Relaxed structures: amorphous Si83Sc17 oxynitride with 25% N

A learned potential made each cell by melting and quenching, and set its density. DFT then relaxed only the atoms.

A cell of the glass (N13O38Sc5Si25), relaxed in r2SCAN:
81
Lattice="10.2221 0 0 0 10.2221 0 0 0 10.2221" pbc="T T T"
O 6.906 2.624 0.132
O 6.154 4.954 0.166
Si 2.894 9.435 0.265
Sc 0.334 1.424 0.655
N 6.734 10.075 0.794
N 3.837 3.776 0.907
Si 7.65 8.614 0.875
Si 2.149 3.882 1.031
O 2.254 8.105 1.004
Si 3.009 6.667 1.153
O 3.949 10.092 1.276
O 1.917 5.475 1.473
O 6.719 7.53 1.703
O 8.915 8.918 1.881
Si 5.406 0.064 1.952
O 1.46 2.836 2.127
Sc 5.637 3.476 2.079
O 5.482 1.597 2.339
O 4.227 6.795 2.274
O 0.346 0.451 2.757
O 7.354 4.386 2.835
Si 5.594 7.467 2.906
Si 9.42 9.585 3.276
N 5.357 9.137 3.366
Sc 1.054 1.998 3.822
N 4.613 3.743 3.97
O 8.331 0.199 4.144
Si 7.54 5.302 4.098
N 6.017 6.306 4.246
O 8.841 6.256 4.233
O 9.513 2.494 4.309
O 4.029 1.032 4.443
O 6.725 2.094 4.405
O 9.917 8.518 4.372
Si 5.131 2.307 4.73
Si 4.61 5.265 4.669
O 3.25 6.152 4.718
Si 4.472 9.696 4.792
Si 8.202 1.657 4.857
O 3.184 8.711 5.088
Si 9.549 7.238 5.357
O 7.66 4.538 5.647
Si 2.585 7.283 5.691
N 0.895 6.907 5.964
O 5.299 9.905 6.208
O 4.871 5.031 6.3
N 5.174 2.39 6.447
N 8.285 1.943 6.578
N 8.49 7.207 6.777
O 2.66 3.395 6.906
Si 8.258 3.605 6.894
Sc 6.65 6.219 6.861
Si 4.233 3.668 7.043
Si 5.128 0.906 7.339
O 0.54 1.129 7.387
N 2.834 7.159 7.401
O 8.624 9.71 7.426
O 9.704 3.906 7.588
Si 9.203 0.965 7.749
Si 1.152 6.936 7.694
O 3.694 0.935 8.044
O 5.514 7.227 7.994
O 7.222 4.236 8.064
Si 8.893 8.272 8.095
Sc 2.083 1.959 8.221
O 0.284 8.146 8.366
O 6.288 0.83 8.488
O 4.597 3.962 8.575
Si 4.026 7.398 8.597
O 0.827 5.722 8.722
Si 0.05 4.358 9.07
O 3.752 8.853 9.25
N 8.892 1.188 9.455
O 8.149 8.13 9.597
Si 7.356 4.077 9.72
Si 7.204 1.053 9.817
N 1.149 3.297 9.872
N 3.791 6.279 9.887
O 8.892 4.516 9.998
Si 4.527 4.754 9.962
O 1.767 0.346 10.131

A cell of the glass (N13O38Sc5Si25), relaxed in r2SCAN:
81
Lattice="10.2221 0 0 0 10.2221 0 0 0 10.2221" pbc="T T T"
Si 6.466 4.808 0.324
O 0.007 5.956 0.362
O 6.081 3.283 0.625
N 3.314 9.307 0.56
O 5.641 0.675 0.752
O 3.667 2.342 0.78
O 9.229 9.91 0.927
N 5.762 8.188 1.053
Si 2.106 2.011 1.152
Si 5.201 2.128 1.32
O 2.443 6.323 1.261
Si 4.869 9.558 1.28
O 1.592 3.57 1.419
Si 0.876 6.567 1.6
O 6.674 5.671 1.688
Si 6.533 7.244 2.192
Si 9.193 8.917 2.241
N 0.49 8.081 2.288
O 1.954 1.058 2.426
Sc 2.29 9.362 2.45
O 8.031 7.814 2.463
Si 1.44 4.08 2.949
O 4.496 9.963 2.947
N 5.442 2.153 3.011
O 0.741 5.587 2.987
O 0.345 3.077 3.566
O 2.925 4.193 3.587
O 5.634 7.225 3.556
O 8.978 9.882 3.55
O 2.934 8.091 4.014
Si 4.779 0.965 4.156
Si 6.426 2.879 4.256
O 8.026 3.258 4.303
Sc 0.639 7.227 4.537
O 5.562 4.224 4.595
Si 4.41 7.507 4.566
Si 9.548 2.895 4.799
Si 3.981 4.533 4.799
O 0.861 9.391 4.866
Si 9.585 10.027 5.058
N 3.388 1.004 5.197
O 3.92 6.077 5.167
N 6.081 1.557 5.292
O 9.578 1.394 5.397
O 9.16 6.923 5.376
N 4.702 8.641 5.773
Sc 2.688 9.308 5.846
O 0.057 3.878 5.905
O 3.374 3.701 6.038
O 1.584 7.302 6.332
O 8.895 9.23 6.289
Si 3.31 2.139 6.486
Si 8.61 7.636 6.761
Si 6.097 1.545 7.025
Si 5.759 8.758 7.067
Si 0.776 3.598 7.344
N 6.991 7.631 7.344
O 6.334 0.015 7.442
N 1.794 2.165 7.401
O 4.582 1.966 7.518
O 7.195 2.542 7.76
Si 1.191 6.664 7.768
O 1.55 4.975 7.918
N 9.685 6.789 8.006
O 2.436 9.886 8.125
O 9.757 3.329 8.315
O 10.044 0.268 8.509
Si 1.356 0.9 8.501
O 4.707 8.556 8.476
Si 8.26 3.109 8.89
N 2.36 7.252 8.895
Si 3.175 8.736 9.182
Sc 6.238 7.401 9.386
N 7.897 4.697 9.538
Si 8.992 6.153 9.492
Sc 3.057 5.58 9.831
O 5.185 5.559 9.768
O 8.521 1.926 10.002
O 8.031 7.287 10.042
Si 9.687 0.791 10.056
N 1.138 1.376 10.131

A cell of the glass (N13O38Sc5Si25), relaxed in r2SCAN:
81
Lattice="10.2221 0 0 0 10.2221 0 0 0 10.2221" pbc="T T T"
O 8.656 2.803 0.093
N 4.87 6.833 0.28
Si 0.106 2.545 0.47
N 3.198 9.916 0.721
O 0.435 1.05 0.834
Si 6.245 7.686 0.83
Sc 3.958 5.216 1.014
O 8.743 9.381 1.385
Sc 6.606 2.776 1.48
N 6.003 9.322 1.56
O 0.387 3.577 1.702
Sc 1.109 9.593 1.754
Si 4.491 10.115 1.753
O 4.808 1.679 1.881
O 6.923 6.884 2.131
O 5.751 4.538 2.196
O 7.508 1.339 2.262
Si 7.483 9.951 2.281
N 2.476 5.248 2.627
O 1.397 7.81 2.677
O 2.444 2.522 2.91
Si 1.457 3.868 2.899
Si 6.7 5.601 3.065
Si 3.818 1.773 3.243
O 8.121 4.787 3.31
N 3.862 0.05 3.414
Si 2.2 6.713 3.519
O 0.625 0.035 3.643
O 7.599 9.537 3.86
O 3.55 7.595 4.038
O 4.575 2.531 4.433
N 0.521 3.932 4.414
O 6.05 6.087 4.496
Si 9.033 4.366 4.637
Si 3.864 9.062 4.619
O 1.669 6.266 5.042
Si 0.566 9.654 5.088
O 10.042 8.242 5.258
Si 6.871 9.896 5.271
O 6.498 1.236 5.398
O 7.925 3.425 5.431
N 5.463 8.815 5.356
O 9.309 5.666 5.538
O 3.137 4.241 5.579
Si 1.578 4.747 5.625
O 2.387 9.566 5.639
Si 6.044 7.177 5.723
Si 3.992 2.921 5.895
Si 9.302 7.144 6.181
O 7.632 7.348 6.158
O 2.899 1.794 6.406
Si 6.939 2.483 6.352
N 0.271 0.437 6.513
O 7.978 9.788 6.468
Si 1.964 0.549 6.875
N 5.332 3.034 7.005
O 1.286 4.518 7.217
O 5.497 6.658 7.166
Si 8.923 0.468 7.442
N 7.982 1.971 7.673
N 9.601 7.1 7.818
Sc 7.541 6.553 8.242
O 2.156 7.564 8.286
O 2.189 0.214 8.404
O 7.893 4.634 8.435
Sc 4.099 7.356 8.584
O 4.515 9.234 8.601
Si 4.724 3.029 8.701
Si 1.778 4.337 8.798
Si 7.817 3.138 8.94
Si 0.729 7.112 8.873
O 8.984 10.015 8.914
O 4.258 1.558 9.152
N 3.513 4.205 9.168
Si 3.553 0.085 9.322
O 0.923 3.054 9.363
O 6.205 3.097 9.612
O 1.136 5.645 9.56
N 7.486 7.818 9.852
Si 8.854 8.808 10.037
O 0.155 8.132 10.104

A cell of the glass (N13O38Sc5Si25), relaxed in r2SCAN:
81
Lattice="10.2221 0 0 0 10.2221 0 0 0 10.2221" pbc="T T T"
Si 0.285 3.179 0.159
O 9.043 2.509 0.269
Si 6.725 8.185 0.412
Si 0.805 6.027 0.707
N 5.517 1.648 0.993
N 0.273 9.716 0.99
Si 7.128 5.372 1.151
O 6.154 9.388 1.348
O 3.376 3.349 1.42
O 5.919 4.315 1.395
O 9.984 7.089 1.354
N 6.554 6.928 1.61
O 0.84 2.871 1.699
Si 4.944 3.082 1.704
O 8.169 0.796 1.831
Si 6.595 0.606 1.938
N 1.65 5.381 2.061
Si 0.347 8.424 2.078
Sc 10.034 0.973 2.326
Si 2.097 3.761 2.341
O 8.242 4.965 2.309
O 4.07 6.302 2.572
O 1.827 7.945 2.694
Si 2.538 6.522 2.955
Si 5.524 6.937 3.029
O 4.972 2.904 3.35
O 9.657 8.877 3.37
O 6.446 0.869 3.564
O 1.286 0.792 3.77
Si 7.686 4.838 3.833
N 2.312 3.578 3.97
O 6.336 5.773 3.995
O 7.489 3.256 4.114
N 5.146 8.051 4.2
Si 6.209 2.289 4.273
O 4.17 0.381 4.683
O 2.484 6.186 4.758
Sc 3.55 2.151 4.928
O 8.611 5.344 5.035
Si 9.446 8.617 5.006
Si 1.462 0.118 5.225
Si 4.238 9.083 5.21
Si 2.162 4.532 5.3
O 7.954 8.363 5.428
N 2.46 8.903 5.354
N 0.158 7.248 5.467
O 5.549 2.49 5.733
O 10.181 9.893 5.708
Sc 6.345 7.349 5.82
Si 1.792 7.458 5.815
O 0.731 4.686 6.028
Si 9.751 5.792 6.07
O 2.085 1.27 6.252
O 3.152 3.845 6.422
N 4.956 8.639 6.712
O 6.41 5.725 7.156
O 2.029 6.986 7.346
Sc 5.577 3.557 7.593
O 9.262 5.909 7.606
Sc 2.434 2.436 7.859
O 8.946 3.409 8.177
Si 4.778 8.771 8.379
O 4.226 2.215 8.634
N 6.758 2.203 8.739
Si 1.851 7.865 8.742
O 0.428 8.67 8.748
Si 6.093 5.991 8.758
O 3.179 8.771 8.826
O 9.083 0.576 8.898
Si 8.958 4.922 8.866
Si 8.388 2.064 9.026
O 4.957 4.867 8.953
O 5.327 10.125 9.078
N 5.789 7.622 9.238
O 1.254 2.474 9.336
Si 5.452 1.443 9.47
N 7.54 5.453 9.695
Si 9.587 9.471 9.755
N 0.028 4.827 10.032
O 1.85 6.83 9.983
O 8.21 8.607 10.061

A cell of the glass (N12O39Sc6Si24), relaxed in r2SCAN:
81
Lattice="10.2075 0 0 0 10.2075 0 0 0 10.2075" pbc="T T T"
O 1.04 3.028 0.054
Si 5.309 5.902 0.128
N 6.115 4.433 0.235
Si 7.554 8.187 0.208
O 4.607 9.475 0.538
O 3.404 3.111 0.753
Si 8.548 1.757 1.099
O 8.472 3.431 1.065
O 2.011 5.431 1.089
O 6.955 1.268 1.174
Si 2.035 3.808 1.172
Sc 2.865 9.862 1.45
Si 7.127 4.334 1.54
O 4.431 6.223 1.46
O 7.335 8.764 1.676
O 2.5 8.02 1.846
O 7.655 5.803 2.023
Si 2.933 6.479 1.994
O 9.579 1.248 2.143
Sc 6.062 10.062 2.387
O 1.354 3.631 2.746
O 6.611 3.616 2.913
O 10.022 5.694 2.925
O 4.167 0.357 3.063
Si 8.553 6.247 3.304
N 2.683 5.863 3.596
O 8.697 7.805 3.62
Sc 0.274 2.015 3.742
Si 1.137 5.112 3.662
O 1.806 0.755 3.815
O 7.238 0.009 3.912
Si 3.258 0.442 4.443
Si 6.532 4.192 4.426
Si 7.755 8.832 4.486
N 5.235 5.307 4.715
N 7.741 5.535 4.747
O 6.393 7.951 4.809
O 3.356 9.139 5.037
N 9.45 2.949 5.136
Si 3.541 5.473 5.071
O 0.829 5.167 5.213
O 6.755 2.967 5.445
Si 6.329 6.451 5.382
O 3.651 1.497 5.647
O 3.037 3.997 5.613
O 0.96 8.208 5.689
O 8.632 9.067 5.799
Si 2.531 8.275 6.126
Si 8.2 2.643 6.173
Sc 9.423 5.115 6.233
N 3.401 6.735 6.33
Si 3.63 2.832 6.596
Si 9.832 8.423 6.643
O 8.2 1.232 7.003
O 6.052 6.463 6.981
O 4.905 3.458 7.291
O 8.397 3.779 7.438
N 9.495 6.944 7.362
O 2.471 9.19 7.469
Si 4.567 6.725 7.632
N 10.117 9.64 7.876
Si 9.33 0.888 8.106
O 0.305 2.073 8.144
O 2.792 2.522 8.093
O 4.549 8.232 8.252
Si 1.411 9.302 8.693
O 4.345 5.706 8.943
Si 9.996 6.913 8.985
O 5.663 1.643 9.118
Si 1.657 1.909 9.122
Sc 9.317 3.644 9.237
Sc 4.7 3.314 9.257
O 10.126 5.335 9.305
O 1.186 7.779 9.259
N 6.919 9.462 9.335
Si 5.393 8.69 9.538
N 8.572 1.405 9.599
Si 6.9 0.879 9.677
N 1.842 0.356 9.778
N 6.202 7.25 10.015
O 8.99 7.586 10.089

A cell of the glass (N13O38Sc5Si25), relaxed in r2SCAN:
81
Lattice="10.2221 0 0 0 10.2221 0 0 0 10.2221" pbc="T T T"
Si 8.628 6.556 0.016
Sc 4.95 2.709 0.337
Si 2.742 0.418 0.441
N 2.568 5.955 0.591
O 2.715 9.054 0.591
N 6.7 1.208 0.812
O 5.677 8.982 0.758
O 6.181 4.612 0.876
Sc 3.923 7.571 0.856
Si 8.134 2.088 1.13
N 0.72 3.768 1.289
O 9.594 1.288 1.352
O 8.323 5.921 1.493
Si 1.785 5.138 1.8
N 2.271 1.348 1.871
Si 0.749 2.127 1.927
Si 5.937 10.16 1.927
Si 7.362 4.738 2.12
O 4.672 2.582 2.194
N 8.054 3.185 2.524
O 0.955 6.248 2.651
O 4.335 7.537 2.744
O 2.93 4.548 2.799
O 9.945 8.647 2.911
O 7.134 9.799 2.93
N 4.415 0.027 2.989
Si 3.649 1.62 2.99
O 0.251 2.093 3.491
O 6.763 5.295 3.485
Si 0.744 7.591 3.542
Sc 8.867 10.02 3.624
Si 3.769 8.689 3.702
O 2.126 8.458 3.796
Si 9.067 2.847 3.923
Si 3.31 4.339 4.348
N 3.356 2.57 4.475
O 9.537 4.24 4.542
O 8.514 1.635 4.907
O 4.659 5.176 4.897
N 10.166 6.854 4.919
Si 6.326 5.387 5.034
O 1.97 4.884 5.141
Si 0.383 5.222 5.285
O 4.203 8.432 5.284
O 8.557 9.069 5.521
O 7.342 6.614 5.616
Si 8.812 7.443 5.841
O 4.224 0.581 6.042
O 6.737 4.141 6.027
Si 3.459 1.991 6.089
Si 3.974 9.312 6.631
Sc 8.24 0.61 6.684
O 4.489 3.018 6.846
O 10.198 4.985 6.832
N 2.052 1.816 7.081
Si 6.056 3.202 7.164
O 2.405 9.295 7.194
O 6.809 1.784 7.387
N 9.49 7.395 7.495
Si 1.557 0.297 7.836
O 4.939 9.06 7.883
O 10.151 10.024 7.857
Si 0.28 6.017 8.035
O 1.931 5.971 8.226
O 7.778 9.56 8.269
Si 9.171 8.746 8.487
O 6.129 3.965 8.642
Si 2.014 2.567 8.694
O 0.53 3.239 8.803
N 3.201 3.592 9.32
O 4.586 5.992 9.307
Sc 5.947 10.007 9.284
N 1.767 0.967 9.394
Si 2.976 5.283 9.351
O 7.177 6.427 9.441
N 9.784 5.542 9.53
Si 6.044 5.303 9.561
O 9.128 8.116 10.015
O 4.256 0.889 10.108
Si 9.999 3.927 10.052
O 8.535 3.174 10.17
